Relaxed structures from a DFT study of an adlayer of Al(CH3) on Rh(111)

They can include metastable forms and reference structures, such as a clean host or a free molecule. Learned potentials proposed many of the starting structures, and made any amorphous part.

A slab (Al6C6H18Rh64), relaxed in rev-vdW-DF2 with the first 32 atoms held:
94
Lattice="10.7803 0 0 -5.3901 9.336 0 0 0 25" pbc="T T F"
Rh 0 1.556 6
Rh 2.695 1.556 6
Rh 5.39 1.556 6
Rh 8.085 1.556 6
Rh -1.347 3.89 6
Rh 1.347 3.89 6
Rh 4.043 3.89 6
Rh 6.738 3.89 6
Rh -2.695 6.224 6
Rh 0 6.224 6
Rh 2.695 6.224 6
Rh 5.39 6.224 6
Rh -4.043 8.558 6
Rh -1.348 8.558 6
Rh 1.348 8.558 6
Rh 4.043 8.558 6
Rh 1.347 0.778 8.2
Rh 4.043 0.778 8.2
Rh 6.738 0.778 8.2
Rh 9.433 0.778 8.2
Rh 0 3.112 8.2
Rh 2.695 3.112 8.2
Rh 5.39 3.112 8.2
Rh 8.085 3.112 8.2
Rh -1.347 5.446 8.2
Rh 1.347 5.446 8.2
Rh 4.043 5.446 8.2
Rh 6.738 5.446 8.2
Rh -2.695 7.78 8.2
Rh 0 7.78 8.2
Rh 2.695 7.78 8.2
Rh 5.39 7.78 8.2
Rh 4.037 2.335 10.341
Rh 0.005 0.004 10.39
Rh 1.336 2.327 10.392
Rh 6.747 2.341 10.361
Rh 9.42 2.33 10.386
Rh -2.693 4.674 10.396
Rh -0.01 4.673 10.39
Rh 2.679 4.652 10.351
Rh 5.4 4.67 10.372
Rh -1.349 7.006 10.385
Rh 1.35 7.019 10.36
Rh 4.039 7.027 10.375
Rh 6.729 7.005 10.38
Rh -2.697 9.33 10.389
Rh -0.019 9.332 10.389
Rh 2.702 9.328 10.396
Rh 5.368 1.627 12.53
Rh 4.024 3.896 12.525
Rh 2.687 6.182 12.531
Rh -0.009 1.559 12.642
Rh 2.714 1.586 12.565
Rh 8.02 1.555 12.566
Rh -1.359 3.905 12.644
Rh 1.355 3.903 12.559
Rh 6.7 3.894 12.556
Rh -2.698 6.225 12.64
Rh 0.025 6.237 12.562
Rh 5.333 6.201 12.569
Rh -4.058 8.573 12.633
Rh -1.383 8.556 12.632
Rh 1.342 8.558 12.647
Rh 4.034 8.566 12.621
Al 5.396 0.163 14.475
Al 1.411 0.833 14.514
Al 9.321 2.287 14.497
Al -1.261 5.512 14.514
Al 6.649 6.956 14.494
Al 2.661 7.625 14.494
C 5.347 0.452 16.421
C 9.008 2.175 16.44
C 6.46 6.801 16.449
C 2.709 7.353 16.442
C 1.598 0.983 16.468
C -0.944 5.63 16.455
H 4.774 1.368 16.634
H 1.763 2.037 16.742
H 8.056 2.671 16.688
H 0.015 5.146 16.699
H 6.303 5.744 16.72
H 3.259 6.424 16.662
H 2.459 0.399 16.826
H 6.366 0.587 16.816
H 8.935 1.124 16.758
H -0.882 6.684 16.77
H 1.689 7.249 16.842
H 5.593 7.375 16.807
H 0.701 0.627 16.996
H -0.971 2.653 17.023
H -1.737 5.144 17.041
H -3.428 7.163 16.981
H 3.202 8.179 16.977
H -0.511 8.955 16.967

A slab (Al7C7H21Rh64), relaxed in rev-vdW-DF2 with the first 32 atoms held:
99
Lattice="10.7803 0 0 -5.3901 9.336 0 0 0 25" pbc="T T F"
Rh 0 1.556 6
Rh 2.695 1.556 6
Rh 5.39 1.556 6
Rh 8.085 1.556 6
Rh -1.347 3.89 6
Rh 1.347 3.89 6
Rh 4.043 3.89 6
Rh 6.738 3.89 6
Rh -2.695 6.224 6
Rh 0 6.224 6
Rh 2.695 6.224 6
Rh 5.39 6.224 6
Rh -4.043 8.558 6
Rh -1.348 8.558 6
Rh 1.348 8.558 6
Rh 4.043 8.558 6
Rh 1.347 0.778 8.2
Rh 4.043 0.778 8.2
Rh 6.738 0.778 8.2
Rh 9.433 0.778 8.2
Rh 0 3.112 8.2
Rh 2.695 3.112 8.2
Rh 5.39 3.112 8.2
Rh 8.085 3.112 8.2
Rh -1.347 5.446 8.2
Rh 1.347 5.446 8.2
Rh 4.043 5.446 8.2
Rh 6.738 5.446 8.2
Rh -2.695 7.78 8.2
Rh 0 7.78 8.2
Rh 2.695 7.78 8.2
Rh 5.39 7.78 8.2
Rh 1.344 2.37 10.344
Rh -2.667 9.32 10.349
Rh 5.357 9.321 10.344
Rh 8.079 -0.001 10.402
Rh 4.036 2.339 10.366
Rh 6.733 2.347 10.39
Rh 9.425 2.337 10.366
Rh -0.003 4.673 10.401
Rh 2.691 4.673 10.398
Rh 5.399 4.664 10.392
Rh 8.072 4.663 10.39
Rh -1.345 7.002 10.398
Rh 1.343 7.005 10.388
Rh 4.037 7.003 10.397
Rh 6.733 7.005 10.365
Rh 0.001 9.335 10.398
Rh 0.042 1.531 12.504
Rh 2.636 1.538 12.51
Rh -4.056 8.619 12.51
Rh 5.368 1.562 12.632
Rh 8.081 1.559 12.628
Rh -1.35 3.884 12.629
Rh 1.337 3.876 12.573
Rh 4.03 3.897 12.628
Rh 6.726 3.897 12.578
Rh -2.705 6.235 12.63
Rh -0.022 6.222 12.639
Rh 2.696 6.225 12.639
Rh 5.385 6.237 12.63
Rh -1.382 8.577 12.569
Rh 1.335 8.578 12.64
Rh 4.049 8.576 12.573
Al 6.717 0.852 14.538
Al -1.193 2.228 14.469
Al 3.865 2.26 14.473
Al -1.412 5.41 14.537
Al 4.084 5.434 14.539
Al 1.336 7.008 14.526
Al -4.037 7.194 14.472
C -0.781 1.93 16.372
C 3.394 2.053 16.373
C -3.986 7.707 16.373
C 6.688 1.049 16.503
C -1.568 5.283 16.502
C 4.279 5.359 16.503
C 1.335 7.008 16.502
H 10.02 0.846 16.565
H 3.235 0.986 16.597
H 0.221 2.326 16.596
H 2.445 2.578 16.563
H -3.06 8.272 16.563
H -4.834 8.375 16.596
H 6.694 2.12 16.765
H -2.498 4.751 16.764
H 5.206 4.819 16.76
H 5.785 0.599 16.938
H -0.726 4.726 16.936
H 1.332 5.981 16.896
H 4.343 6.366 16.938
H 0.446 7.524 16.896
H 2.225 7.519 16.897
H 7.564 0.581 16.974
H 3.439 4.834 16.978
H -1.601 6.274 16.975
H 4.151 2.445 17.065
H 9.279 2.39 17.061
H 6.759 6.856 17.065

A slab (Al7C7H21Rh64), relaxed in rev-vdW-DF2 with the first 32 atoms held:
99
Lattice="10.7803 0 0 -5.3901 9.336 0 0 0 25" pbc="T T F"
Rh 0 1.556 6
Rh 2.695 1.556 6
Rh 5.39 1.556 6
Rh 8.085 1.556 6
Rh -1.347 3.89 6
Rh 1.347 3.89 6
Rh 4.043 3.89 6
Rh 6.738 3.89 6
Rh -2.695 6.224 6
Rh 0 6.224 6
Rh 2.695 6.224 6
Rh 5.39 6.224 6
Rh -4.043 8.558 6
Rh -1.348 8.558 6
Rh 1.348 8.558 6
Rh 4.043 8.558 6
Rh 1.347 0.778 8.2
Rh 4.043 0.778 8.2
Rh 6.738 0.778 8.2
Rh 9.433 0.778 8.2
Rh 0 3.112 8.2
Rh 2.695 3.112 8.2
Rh 5.39 3.112 8.2
Rh 8.085 3.112 8.2
Rh -1.347 5.446 8.2
Rh 1.347 5.446 8.2
Rh 4.043 5.446 8.2
Rh 6.738 5.446 8.2
Rh -2.695 7.78 8.2
Rh 0 7.78 8.2
Rh 2.695 7.78 8.2
Rh 5.39 7.78 8.2
Rh 8.093 0.019 10.345
Rh 8.072 4.677 10.349
Rh 4.043 6.999 10.346
Rh 2.672 0.004 10.408
Rh -1.341 2.332 10.397
Rh 1.339 2.33 10.385
Rh 4.036 2.326 10.361
Rh 6.736 2.334 10.415
Rh -0.001 4.653 10.372
Rh 2.698 4.671 10.389
Rh 5.387 4.677 10.373
Rh -4.044 7.017 10.412
Rh -1.342 7.016 10.373
Rh 1.33 7.006 10.375
Rh -5.383 9.33 10.397
Rh -0.011 9.332 10.391
Rh -2.652 6.202 12.541
Rh 3.98 8.538 12.513
Rh 5.34 1.545 12.603
Rh 8.102 1.537 12.626
Rh 2.69 1.598 12.552
Rh -1.391 3.918 12.555
Rh 1.34 3.893 12.64
Rh 4.079 3.864 12.571
Rh 6.73 3.956 12.597
Rh -0.011 6.201 12.588
Rh 5.319 6.213 12.572
Rh 2.678 6.277 12.583
Rh 1.368 8.584 12.554
Rh -0.011 1.581 12.671
Rh -1.337 8.544 12.668
Rh -4.072 8.538 12.87
Al 10.389 0.035 14.536
Al 2.866 0.221 14.546
Al 6.693 2.385 14.468
Al -0.096 3.245 14.518
Al 2.801 4.703 14.469
Al 6.765 6.566 14.502
Al 0.136 7.745 14.496
C 6.608 2.417 16.435
C 3.038 4.765 16.423
C 6.923 6.256 16.441
C 4.517 9.163 16.436
C 2.937 0.591 16.484
C -0.294 3.412 16.472
C 0.372 7.682 16.45
H 4.285 8.105 16.637
H 9.002 0.415 16.656
H 3.866 1.126 16.735
H -0.448 4.47 16.739
H 3.873 5.437 16.676
H -2.816 5.985 16.684
H 1.407 7.393 16.689
H 2.09 1.227 16.786
H -1.161 2.839 16.833
H 5.618 2.773 16.763
H 3.274 3.763 16.816
H 6.28 5.421 16.756
H 6.772 1.416 16.863
H 7.364 3.1 16.853
H 2.137 5.128 16.94
H -0.308 6.95 16.916
H 0.176 8.662 16.909
H 0.597 3.055 17.011
H 6.65 7.142 17.034
H -0.081 0.144 17.132
H -2.489 9.005 17.084

A slab (Al7C7H21Rh64), relaxed in rev-vdW-DF2 with the first 32 atoms held:
99
Lattice="10.7803 0 0 -5.3901 9.336 0 0 0 25" pbc="T T F"
Rh 0 1.556 6
Rh 2.695 1.556 6
Rh 5.39 1.556 6
Rh 8.085 1.556 6
Rh -1.347 3.89 6
Rh 1.347 3.89 6
Rh 4.043 3.89 6
Rh 6.738 3.89 6
Rh -2.695 6.224 6
Rh 0 6.224 6
Rh 2.695 6.224 6
Rh 5.39 6.224 6
Rh -4.043 8.558 6
Rh -1.348 8.558 6
Rh 1.348 8.558 6
Rh 4.043 8.558 6
Rh 1.347 0.778 8.2
Rh 4.043 0.778 8.2
Rh 6.738 0.778 8.2
Rh 9.433 0.778 8.2
Rh 0 3.112 8.2
Rh 2.695 3.112 8.2
Rh 5.39 3.112 8.2
Rh 8.085 3.112 8.2
Rh -1.347 5.446 8.2
Rh 1.347 5.446 8.2
Rh 4.043 5.446 8.2
Rh 6.738 5.446 8.2
Rh -2.695 7.78 8.2
Rh 0 7.78 8.2
Rh 2.695 7.78 8.2
Rh 5.39 7.78 8.2
Rh 4.05 2.329 10.349
Rh 4.027 6.999 10.35
Rh 0.016 0.007 10.379
Rh 2.69 0.006 10.391
Rh 8.086 0.002 10.39
Rh 1.329 2.349 10.384
Rh 6.728 2.328 10.395
Rh 9.425 2.315 10.386
Rh -2.696 4.682 10.35
Rh -0.006 4.668 10.388
Rh 2.687 4.68 10.397
Rh 5.386 4.67 10.354
Rh -4.034 7.002 10.398
Rh -1.343 7.012 10.395
Rh 1.332 7.006 10.399
Rh 0.001 9.328 10.399
Rh 2.679 1.622 12.528
Rh -1.411 3.868 12.528
Rh 4.084 8.533 12.529
Rh -0.014 1.565 12.562
Rh 5.333 1.555 12.589
Rh 4.083 3.866 12.56
Rh 6.727 3.952 12.556
Rh -2.676 6.197 12.588
Rh 5.33 6.206 12.555
Rh 2.697 6.27 12.589
Rh 8.094 1.567 12.683
Rh 1.335 3.878 12.678
Rh -0.02 6.227 12.668
Rh -4.071 8.577 12.681
Rh -1.361 8.577 12.67
Rh 1.345 8.558 12.661
Al 2.666 0.262 14.507
Al 6.634 2.498 14.476
Al -0.219 4.532 14.504
Al 2.872 4.676 14.477
Al 6.643 6.838 14.475
Al 2.914 9.226 14.504
Al -0.014 7.791 14.565
C 2.58 0.731 16.419
C 6.411 2.595 16.431
C -0.584 4.226 16.417
C 3.061 4.823 16.433
C 6.668 6.607 16.432
C 3.358 9.064 16.418
C -0.011 7.79 16.541
H 9.701 0.255 16.598
H 1.646 1.289 16.599
H -0.604 3.138 16.597
H 3.425 1.388 16.683
H 5.629 3.326 16.686
H -1.574 4.633 16.679
H 4.085 5.133 16.691
H 6.423 5.566 16.692
H 3.5 8.005 16.684
H 6.106 1.621 16.845
H 2.37 5.576 16.843
H -3.117 6.83 16.846
H 7.346 2.896 16.927
H 2.851 3.863 16.93
H -0.861 7.213 16.938
H 0.913 7.341 16.937
H 5.939 7.27 16.923
H -0.084 8.814 16.939
H 7.989 0.154 17.089
H 0.161 4.672 17.09
H -2.794 9.198 17.092

A slab (Al7C7H21Rh64), relaxed in rev-vdW-DF2 with the first 32 atoms held:
99
Lattice="10.7803 0 0 -5.3901 9.336 0 0 0 25" pbc="T T F"
Rh 0 1.556 6
Rh 2.695 1.556 6
Rh 5.39 1.556 6
Rh 8.085 1.556 6
Rh -1.347 3.89 6
Rh 1.347 3.89 6
Rh 4.043 3.89 6
Rh 6.738 3.89 6
Rh -2.695 6.224 6
Rh 0 6.224 6
Rh 2.695 6.224 6
Rh 5.39 6.224 6
Rh -4.043 8.558 6
Rh -1.348 8.558 6
Rh 1.348 8.558 6
Rh 4.043 8.558 6
Rh 1.347 0.778 8.2
Rh 4.043 0.778 8.2
Rh 6.738 0.778 8.2
Rh 9.433 0.778 8.2
Rh 0 3.112 8.2
Rh 2.695 3.112 8.2
Rh 5.39 3.112 8.2
Rh 8.085 3.112 8.2
Rh -1.347 5.446 8.2
Rh 1.347 5.446 8.2
Rh 4.043 5.446 8.2
Rh 6.738 5.446 8.2
Rh -2.695 7.78 8.2
Rh 0 7.78 8.2
Rh 2.695 7.78 8.2
Rh 5.39 7.78 8.2
Rh 5.395 0.007 10.341
Rh -1.369 6.999 10.341
Rh 2.691 0.012 10.39
Rh 8.076 0.01 10.389
Rh -1.345 2.336 10.358
Rh 1.342 2.322 10.398
Rh 4.029 2.33 10.411
Rh 6.722 2.336 10.392
Rh -2.693 4.675 10.401
Rh 0 4.671 10.385
Rh 2.678 4.677 10.367
Rh 5.383 4.652 10.373
Rh 1.35 6.994 10.38
Rh 4.058 7.013 10.373
Rh 6.727 7.01 10.397
Rh -5.387 9.334 10.39
Rh -1.298 8.533 12.503
Rh 5.39 1.524 12.599
Rh -0.056 1.556 12.563
Rh 8.078 1.608 12.573
Rh -1.327 3.872 12.593
Rh 1.341 3.927 12.643
Rh 4.004 3.928 12.559
Rh 6.703 3.889 12.648
Rh -0.046 6.249 12.569
Rh 2.713 6.241 12.568
Rh 5.373 6.204 12.575
Rh -2.696 6.267 12.603
Rh 1.301 8.543 12.584
Rh 2.712 1.563 12.738
Rh -4.049 8.562 12.664
Rh 4.035 8.564 12.654
Al 8.006 0.079 14.478
Al 1.177 2.392 14.513
Al 5.239 3.104 14.493
Al -2.661 4.668 14.485
Al 1.339 5.589 14.487
Al 5.364 7.697 14.526
Al -2.47 9.141 14.508
C 7.835 0.274 16.431
C 5 3.151 16.448
C -2.505 4.68 16.449
C 1.366 5.836 16.441
C -2.036 8.864 16.41
C 0.842 2.277 16.456
C 5.358 7.462 16.484
H -1.936 7.784 16.605
H -1.064 9.334 16.628
H 6.804 0.56 16.692
H 4.134 2.54 16.745
H -0.041 2.882 16.715
H 1.09 6.873 16.689
H 8.513 1.062 16.795
H 0.637 1.238 16.756
H 8.474 3.662 16.821
H 4.815 4.188 16.775
H -1.677 5.33 16.772
H 2.373 5.641 16.843
H 4.549 6.774 16.778
H 6.312 7.041 16.832
H 7.352 5.036 16.929
H 5.883 2.779 16.987
H 0.664 5.162 16.952
H 5.196 8.414 17.012
H 2.687 8.68 16.965
H 1.693 2.643 17.051
H -2.782 9.272 17.107

A slab (Al8C8H24Rh64), relaxed in rev-vdW-DF2 with the first 32 atoms held:
104
Lattice="10.7803 0 0 -5.3901 9.336 0 0 0 25" pbc="T T F"
Rh 0 1.556 6
Rh 2.695 1.556 6
Rh 5.39 1.556 6
Rh 8.085 1.556 6
Rh -1.347 3.89 6
Rh 1.347 3.89 6
Rh 4.043 3.89 6
Rh 6.738 3.89 6
Rh -2.695 6.224 6
Rh 0 6.224 6
Rh 2.695 6.224 6
Rh 5.39 6.224 6
Rh -4.043 8.558 6
Rh -1.348 8.558 6
Rh 1.348 8.558 6
Rh 4.043 8.558 6
Rh 1.347 0.778 8.2
Rh 4.043 0.778 8.2
Rh 6.738 0.778 8.2
Rh 9.433 0.778 8.2
Rh 0 3.112 8.2
Rh 2.695 3.112 8.2
Rh 5.39 3.112 8.2
Rh 8.085 3.112 8.2
Rh -1.347 5.446 8.2
Rh 1.347 5.446 8.2
Rh 4.043 5.446 8.2
Rh 6.738 5.446 8.2
Rh -2.695 7.78 8.2
Rh 0 7.78 8.2
Rh 2.695 7.78 8.2
Rh 5.39 7.78 8.2
Rh 2.692 0.009 10.384
Rh 5.371 0.011 10.373
Rh 8.077 0.003 10.381
Rh -1.351 2.341 10.392
Rh 1.332 2.342 10.379
Rh 4.033 2.331 10.385
Rh 6.748 2.329 10.388
Rh -0.009 4.659 10.384
Rh 2.707 4.663 10.384
Rh 5.389 4.677 10.387
Rh 8.074 4.675 10.382
Rh -1.335 6.995 10.375
Rh 1.348 7.013 10.374
Rh 4.03 7.01 10.378
Rh 6.729 7 10.385
Rh -5.379 9.328 10.382
Rh 8.1 1.545 12.613
Rh -0.007 1.561 12.628
Rh 2.664 1.573 12.577
Rh 5.367 1.555 12.635
Rh -1.373 3.905 12.597
Rh 1.337 3.891 12.635
Rh 4.065 3.879 12.591
Rh 6.729 3.911 12.627
Rh -2.701 6.225 12.616
Rh 0.031 6.208 12.563
Rh 2.685 6.246 12.631
Rh 5.36 6.242 12.584
Rh -4.02 8.543 12.597
Rh -1.353 8.562 12.629
Rh 1.311 8.578 12.552
Rh 4.021 8.557 12.615
Al 3.943 0.795 14.512
Al 6.75 2.338 14.504
Al -0.044 3.121 14.519
Al 2.759 4.666 14.498
Al 6.692 5.52 14.511
Al -1.26 6.934 14.486
Al 2.583 7.871 14.501
Al 5.412 9.279 14.496
C -0.896 6.656 16.408
C 2.229 8.159 16.422
C 3.658 0.825 16.466
C 6.803 2.348 16.478
C -0.122 3.117 16.491
C 3.014 4.65 16.457
C 6.633 5.711 16.474
H 0.159 6.367 16.522
H 1.167 8.411 16.549
C 5.468 9.081 16.46
H 5.149 8.069 16.748
H 3.074 1.71 16.759
H -1.028 2.605 16.842
H 7.713 2.846 16.842
H 3.539 3.738 16.778
H 3.63 5.509 16.755
H -1.515 5.843 16.806
H -3.842 6.726 16.766
H 2.825 9 16.797
H -2.302 9.272 16.769
H 6.788 1.33 16.888
H 0.746 2.586 16.91
H 5.939 2.896 16.884
H -0.129 4.137 16.897
H 5.624 5.529 16.868
H -4.3 9.246 16.853
H 10.191 0.462 16.957
H 4.598 0.832 17.035
H 2.066 4.71 17.01
H 7.312 5.001 16.965
H -1.068 7.546 17.028
H 2.445 7.285 17.051

A slab (Al8C8H24Rh64), relaxed in rev-vdW-DF2 with the first 32 atoms held:
104
Lattice="10.7803 0 0 -5.3901 9.336 0 0 0 25" pbc="T T F"
Rh 0 1.556 6
Rh 2.695 1.556 6
Rh 5.39 1.556 6
Rh 8.085 1.556 6
Rh -1.347 3.89 6
Rh 1.347 3.89 6
Rh 4.043 3.89 6
Rh 6.738 3.89 6
Rh -2.695 6.224 6
Rh 0 6.224 6
Rh 2.695 6.224 6
Rh 5.39 6.224 6
Rh -4.043 8.558 6
Rh -1.348 8.558 6
Rh 1.348 8.558 6
Rh 4.043 8.558 6
Rh 1.347 0.778 8.2
Rh 4.043 0.778 8.2
Rh 6.738 0.778 8.2
Rh 9.433 0.778 8.2
Rh 0 3.112 8.2
Rh 2.695 3.112 8.2
Rh 5.39 3.112 8.2
Rh 8.085 3.112 8.2
Rh -1.347 5.446 8.2
Rh 1.347 5.446 8.2
Rh 4.043 5.446 8.2
Rh 6.738 5.446 8.2
Rh -2.695 7.78 8.2
Rh 0 7.78 8.2
Rh 2.695 7.78 8.2
Rh 5.39 7.78 8.2
Rh 2.693 0.009 10.382
Rh 5.377 0.007 10.377
Rh -1.347 2.345 10.381
Rh 1.331 2.344 10.374
Rh 4.033 2.334 10.38
Rh 6.75 2.327 10.376
Rh -0.01 4.669 10.386
Rh 2.707 4.662 10.382
Rh 5.389 4.677 10.389
Rh 8.069 4.676 10.378
Rh -1.336 6.997 10.386
Rh 1.344 7.009 10.389
Rh 4.031 7.008 10.38
Rh 6.728 6.998 10.388
Rh -5.378 9.33 10.381
Rh 2.686 9.33 10.383
Rh 8.112 1.539 12.576
Rh -0.008 1.57 12.635
Rh 2.659 1.576 12.563
Rh 5.376 1.556 12.609
Rh -1.38 3.908 12.576
Rh 1.33 3.891 12.619
Rh 4.063 3.876 12.601
Rh 6.732 3.892 12.629
Rh -2.711 6.224 12.627
Rh 0.018 6.215 12.611
Rh 2.687 6.237 12.621
Rh 5.363 6.239 12.596
Rh -4.019 8.546 12.588
Rh -1.358 8.582 12.629
Rh 1.318 8.576 12.586
Rh 4.029 8.557 12.619
Al 3.96 0.872 14.502
Al 6.792 2.26 14.487
Al -0.076 3.169 14.51
Al 2.722 4.649 14.496
Al 6.687 5.45 14.516
Al -1.326 7.012 14.502
Al 2.638 7.814 14.511
Al -5.344 9.297 14.495
C 3.753 1.177 16.441
C 6.987 1.958 16.429
C -0.256 3.35 16.467
C 2.802 4.589 16.466
C 6.612 5.431 16.488
C -1.26 7.042 16.475
C 2.545 7.882 16.479
C -5.18 9.123 16.455
H 6.463 1.036 16.714
H 2.69 1.307 16.687
H 8.049 1.829 16.683
H 4.275 2.1 16.727
H -1.298 3.198 16.783
H 2.639 3.571 16.841
H 0.044 4.36 16.776
H 5.748 4.849 16.84
H 3.779 4.937 16.83
H 1.565 7.536 16.837
H -0.399 7.627 16.828
H 5.3 8.113 16.765
H 2.705 8.902 16.849
H -4.142 9.279 16.78
H 7.519 4.964 16.9
H 2.034 5.239 16.907
H -1.184 6.031 16.899
H 6.537 6.444 16.906
H 3.309 7.235 16.928
H -2.17 7.508 16.882
H 10.35 0.501 16.993
H 0.377 2.635 17.011
H 6.587 2.776 17.043
H 4.149 0.359 17.057

A slab (Al8C8H24Rh64), relaxed in rev-vdW-DF2 with the first 32 atoms held:
104
Lattice="10.7803 0 0 -5.3901 9.336 0 0 0 25" pbc="T T F"
Rh 0 1.556 6
Rh 2.695 1.556 6
Rh 5.39 1.556 6
Rh 8.085 1.556 6
Rh -1.347 3.89 6
Rh 1.347 3.89 6
Rh 4.043 3.89 6
Rh 6.738 3.89 6
Rh -2.695 6.224 6
Rh 0 6.224 6
Rh 2.695 6.224 6
Rh 5.39 6.224 6
Rh -4.043 8.558 6
Rh -1.348 8.558 6
Rh 1.348 8.558 6
Rh 4.043 8.558 6
Rh 1.347 0.778 8.2
Rh 4.043 0.778 8.2
Rh 6.738 0.778 8.2
Rh 9.433 0.778 8.2
Rh 0 3.112 8.2
Rh 2.695 3.112 8.2
Rh 5.39 3.112 8.2
Rh 8.085 3.112 8.2
Rh -1.347 5.446 8.2
Rh 1.347 5.446 8.2
Rh 4.043 5.446 8.2
Rh 6.738 5.446 8.2
Rh -2.695 7.78 8.2
Rh 0 7.78 8.2
Rh 2.695 7.78 8.2
Rh 5.39 7.78 8.2
Rh 0.001 0.011 10.381
Rh 2.678 0.01 10.374
Rh 5.381 0 10.38
Rh 1.338 2.335 10.386
Rh 4.054 2.328 10.382
Rh 6.736 2.343 10.389
Rh 9.417 2.342 10.378
Rh 0.011 4.663 10.387
Rh 2.691 4.675 10.389
Rh 5.378 4.674 10.381
Rh 8.076 4.664 10.388
Rh -4.031 6.996 10.382
Rh -1.349 7.011 10.382
Rh 1.335 7.009 10.378
Rh 4.033 6.996 10.383
Rh 2.707 9.329 10.376
Rh 5.41 1.542 12.601
Rh -0.032 1.573 12.576
Rh 2.677 1.557 12.619
Rh 8.08 1.558 12.629
Rh -1.364 3.89 12.627
Rh 1.365 3.881 12.611
Rh 4.035 3.902 12.62
Rh 6.71 3.905 12.597
Rh -2.672 6.212 12.589
Rh -0.01 6.248 12.629
Rh 2.665 6.242 12.587
Rh 5.376 6.223 12.62
Rh 4.07 8.541 12.575
Rh -4.051 8.572 12.636
Rh -1.383 8.578 12.564
Rh 1.333 8.558 12.609
Al 1.27 0.836 14.511
Al 4.071 2.315 14.496
Al 8.033 3.115 14.516
Al 0.021 4.678 14.502
Al 3.986 5.478 14.511
Al -3.996 6.963 14.496
Al -0.082 7.874 14.502
Al 2.751 9.261 14.486
C -0.283 8.181 16.441
C 2.954 8.953 16.427
C 1.087 1.019 16.467
C 4.15 2.251 16.466
C 7.958 3.09 16.489
C 0.083 4.711 16.476
C 3.894 5.54 16.48
C -3.83 6.791 16.456
H 2.425 8.035 16.712
H -1.346 8.31 16.692
H 4.017 8.813 16.672
H 0.24 9.105 16.723
H 0.046 0.866 16.782
H 3.987 1.232 16.838
H 1.386 2.03 16.775
H 7.097 2.505 16.839
H 5.126 2.598 16.832
H 2.918 5.186 16.839
H 0.946 5.291 16.83
H 6.662 5.778 16.767
H -2.794 6.96 16.781
H 8.867 2.626 16.898
H 3.382 2.899 16.909
H 0.151 3.7 16.901
H 7.881 4.102 16.91
H 4.664 4.896 16.925
H -0.826 5.183 16.878
H 4.048 6.56 16.853
H 1.72 0.305 17.013
H 7.956 0.438 17.045
H 6.302 7.498 16.993
H 0.116 7.364 17.056

A slab (Al8C8H24Rh64), relaxed in rev-vdW-DF2 with the first 32 atoms held:
104
Lattice="10.7803 0 0 -5.3901 9.336 0 0 0 25" pbc="T T F"
Rh 0 1.556 6
Rh 2.695 1.556 6
Rh 5.39 1.556 6
Rh 8.085 1.556 6
Rh -1.347 3.89 6
Rh 1.347 3.89 6
Rh 4.043 3.89 6
Rh 6.738 3.89 6
Rh -2.695 6.224 6
Rh 0 6.224 6
Rh 2.695 6.224 6
Rh 5.39 6.224 6
Rh -4.043 8.558 6
Rh -1.348 8.558 6
Rh 1.348 8.558 6
Rh 4.043 8.558 6
Rh 1.347 0.778 8.2
Rh 4.043 0.778 8.2
Rh 6.738 0.778 8.2
Rh 9.433 0.778 8.2
Rh 0 3.112 8.2
Rh 2.695 3.112 8.2
Rh 5.39 3.112 8.2
Rh 8.085 3.112 8.2
Rh -1.347 5.446 8.2
Rh 1.347 5.446 8.2
Rh 4.043 5.446 8.2
Rh 6.738 5.446 8.2
Rh -2.695 7.78 8.2
Rh 0 7.78 8.2
Rh 2.695 7.78 8.2
Rh 5.39 7.78 8.2
Rh -0.003 0.009 10.386
Rh 2.682 0.007 10.377
Rh 1.338 2.331 10.386
Rh 4.055 2.327 10.381
Rh 6.735 2.343 10.386
Rh 9.419 2.341 10.376
Rh 0.012 4.661 10.381
Rh 2.692 4.677 10.386
Rh 5.377 4.675 10.377
Rh 8.076 4.665 10.386
Rh -4.031 6.995 10.381
Rh -1.35 7.011 10.386
Rh 1.334 7.009 10.376
Rh 4.033 6.999 10.386
Rh -0.009 9.333 10.386
Rh 2.707 9.329 10.381
Rh 5.412 1.543 12.599
Rh -0.031 1.574 12.585
Rh 2.679 1.555 12.618
Rh 8.077 1.568 12.618
Rh -1.363 3.89 12.618
Rh 1.369 3.877 12.599
Rh 4.034 3.902 12.618
Rh 6.706 3.907 12.585
Rh -2.674 6.211 12.598
Rh -0.008 6.236 12.618
Rh 2.664 6.242 12.585
Rh 5.375 6.223 12.618
Rh 4.064 8.545 12.598
Rh -4.051 8.57 12.618
Rh -1.379 8.575 12.585
Rh 1.332 8.557 12.618
Al 1.288 0.81 14.508
Al 4.071 2.314 14.494
Al 8.025 3.145 14.508
Al 0.029 4.649 14.494
Al 3.982 5.479 14.508
Al -4.013 6.982 14.494
Al -0.059 7.813 14.508
Al 2.726 9.317 14.494
C 1.178 0.869 16.476
C 4.165 2.261 16.464
C 7.918 3.208 16.476
C 0.12 4.592 16.464
C 3.874 5.538 16.477
C -3.92 6.928 16.464
C -0.165 7.877 16.476
C 2.818 9.261 16.464
H 0.275 0.359 16.835
H 9.112 0.427 16.833
H 4.185 1.226 16.831
H 1.158 1.905 16.839
H 7.007 2.714 16.837
H 5.064 2.774 16.829
H 0.117 3.557 16.828
H 7.918 4.245 16.838
H 2.968 5.032 16.835
H 1.028 5.085 16.833
H 6.879 5.894 16.832
H 3.86 6.574 16.839
H -3.022 7.441 16.831
H -1.08 7.39 16.838
H 2.823 8.226 16.828
H -0.16 8.915 16.836
H 2.044 0.372 16.933
H 7.341 0.43 16.912
H 8.778 2.698 16.932
H 3.293 2.756 16.912
H 4.739 5.037 16.933
H -0.743 5.104 16.912
H 0.691 7.362 16.933
H 5.988 7.424 16.911
